Relaxed crystal structures

CuIn3 (P21/m), relaxed in r2SCAN:
{"group": "P2_1/m", "cell": {"a": 4.27, "b": 7.928, "c": 5.495, "beta": 111.97}, "sites": [["Cu", "2e", 0.2168, 0.25, 0.4407], ["In", "2e", 0.9485, 0.25, 0.8891], ["In", "4f", 0.3558, 0.5483, 0.7109]]}

YCu6In6 (Immm), relaxed in r2SCAN:
{"group": "Immm", "cell": {"a": 5.418, "b": 9.098, "c": 9.188}, "sites": [["Y", "2a", 0, 0, 0], ["Cu", "4h", 0, 0.2627, 0.5], ["Cu", "8k", 0.25, 0.25, 0.25], ["In", "4g", 0, 0.3378, 0], ["In", "4i", 0, 0, 0.342], ["In", "4j", 0.5, 0, 0.182]]}

SmCu6In6 (Immm), relaxed in r2SCAN:
{"group": "Immm", "cell": {"a": 5.425, "b": 9.127, "c": 9.223}, "sites": [["Sm", "2a", 0, 0, 0], ["Cu", "4h", 0, 0.2636, 0.5], ["Cu", "8k", 0.25, 0.25, 0.25], ["In", "4g", 0, 0.3383, 0], ["In", "4i", 0, 0, 0.3431], ["In", "4j", 0.5, 0, 0.1845]]}

Cu11In9 (P2/m), relaxed in r2SCAN:
{"group": "P2/m", "cell": {"a": 7.361, "b": 4.341, "c": 10.405, "beta": 90.65}, "sites": [["Cu", "1a", 0, 0, 0], ["Cu", "1c", 0, 0, 0.5], ["Cu", "1e", 0.5, 0.5, 0], ["Cu", "2m", 0.0246, 0, 0.7627], ["Cu", "2m", 0.3272, 0, 0.6186], ["Cu", "2n", 0.1557, 0.5, 0.8881], ["Cu", "2n", 0.4684, 0.5, 0.7501], ["In", "1h", 0.5, 0.5, 0.5], ["In", "2m", 0.3048, 0, 0.3413], ["In", "2m", 0.3584, 0, 0.8876], ["In", "2n", 0.1138, 0.5, 0.6252], ["In", "2n", 0.195, 0.5, 0.1425]]}

CaCu6In6 (Immm), relaxed in r2SCAN:
{"group": "Immm", "cell": {"a": 5.391, "b": 9.16, "c": 9.232}, "sites": [["Ca", "2a", 0, 0, 0], ["Cu", "4h", 0, 0.2619, 0.5], ["Cu", "8k", 0.25, 0.25, 0.25], ["In", "4g", 0, 0.3372, 0], ["In", "4i", 0, 0, 0.3419], ["In", "4j", 0.5, 0, 0.1824]]}

CeCuIn (P-62m), relaxed in r2SCAN:
{"group": "P-62m", "cell": {"a": 7.415, "c": 4.288}, "sites": [["Ce", "3f", 0.4176, 0, 0], ["Cu", "1a", 0, 0, 0], ["Cu", "2d", "1/3", "2/3", 0.5], ["In", "3g", 0.7566, 0, 0.5]]}

HoCuIn (P-62m), relaxed in r2SCAN:
{"group": "P-62m", "cell": {"a": 7.445, "c": 3.84}, "sites": [["Ho", "3f", 0.4097, 0, 0], ["Cu", "1a", 0, 0, 0], ["Cu", "2d", "1/3", "2/3", 0.5], ["In", "3g", 0.7439, 0, 0.5]]}

Nd2CuIn3 (P3m1), relaxed in r2SCAN:
{"group": "P3m1", "cell": {"a": 4.765, "c": 7.752}, "sites": [["Nd", "1a", 0, 0, 0], ["Nd", "1a", 0, 0, 0.4614], ["Cu", "1b", "1/3", "2/3", 0.1791], ["In", "1b", "1/3", "2/3", 0.7858], ["In", "1c", "2/3", "1/3", 0.243], ["In", "1c", "2/3", "1/3", 0.6759]]}
